Relaxed structures: In0.25Ga0.75As/Al0.375Ga0.625As0.75P0.25 on GaAs(001)

Each layer is strained to the substrate's lattice, and an alloy is one quasirandom cell.

A superlattice of the two layers (Al11As43Ga30In7P5), relaxed in r2SCAN:
96
Lattice="7.9917 0 0 0 7.9917 0 0 0 34.2619" pbc="T T T"
Ga 4.045 0.004 0.733
In 7.943 0.001 0.745
Ga 4.02 3.993 0.72
Ga 7.958 3.992 0.723
As 2.098 0 2.139
As 1.992 3.993 2.055
As 5.987 3.985 2.216
As 5.898 0.01 2.324
In 2.009 2.02 3.711
Ga 5.972 2.02 3.719
In 2.01 5.97 3.708
Ga 5.974 5.971 3.677
As 7.898 1.999 5.223
As 4.105 5.979 5.214
As 7.878 5.991 5.188
As 4.082 2.009 5.25
Ga 4.043 4.01 6.623
Ga 7.937 4.011 6.619
Ga 4.046 7.973 6.623
Ga 7.939 7.974 6.618
As 2.006 4.08 7.947
As 1.998 7.902 7.968
As 5.994 0.001 8.1
As 5.979 3.995 8.08
In 2.022 2.008 9.496
Ga 5.98 2.012 9.492
Ga 2.021 5.976 9.472
Ga 5.984 5.981 9.485
As 7.985 5.909 10.853
As 4.019 5.993 10.936
As 4.111 1.993 11.034
As 7.886 2.088 10.952
Ga 4.054 4.016 12.399
Ga 7.927 4.024 12.394
Ga 4.062 7.966 12.407
In 7.936 7.966 12.414
As 1.992 4.001 13.685
As 2.102 7.988 13.795
As 5.99 4.023 13.929
As 5.903 7.971 14.013
In 2.014 2.035 15.35
Ga 5.974 2.015 15.376
In 2.015 5.958 15.359
Ga 5.973 5.981 15.42
As 4.079 2.011 16.903
As 7.907 1.991 16.867
As 4.069 5.981 16.925
As 7.915 6 16.886
Al 0.011 0.005 18.296
Al 3.98 0.006 18.3
Ga 4.032 3.99 18.31
Ga 7.952 3.99 18.27
P 1.997 0.004 19.63
As 5.991 0 19.695
As 1.99 3.994 19.65
As 6 3.995 19.747
Ga 1.999 1.954 21.02
Al 2 6.043 21.014
Al 5.989 1.976 21.111
Al 5.989 6.015 21.114
As 0.024 1.978 22.459
As 3.969 1.979 22.482
As 0.028 6.012 22.454
As 3.966 6.011 22.478
Ga 0.015 3.995 23.835
Ga 0.053 0 23.885
Ga 3.94 0 23.924
Ga 3.979 3.994 23.872
P 1.975 0 25.264
As 1.978 3.996 25.266
As 6.012 3.998 25.257
As 6.014 7.989 25.255
Ga 1.947 1.952 26.617
Ga 1.946 6.04 26.618
Ga 6.047 1.988 26.661
Al 6.048 6.003 26.668
P 0.021 1.981 28.01
As 3.978 1.969 27.988
P 0.022 6.014 28.011
As 3.978 6.026 27.986
Ga 0.026 3.994 29.302
Ga 3.974 3.996 29.328
Al 0.052 0.003 29.363
Al 3.943 0.001 29.434
As 2.006 4.004 30.75
As 5.99 3.998 30.689
As 6.011 7.99 30.742
P 1.982 0.004 30.783
Ga 2.008 1.978 32.137
Al 5.986 2.017 32.107
Al 2.009 6.029 32.141
Al 5.987 5.976 32.117
As 7.972 2.082 33.489
As 7.976 5.906 33.492
As 4.021 1.994 33.558
As 4.019 6 33.563
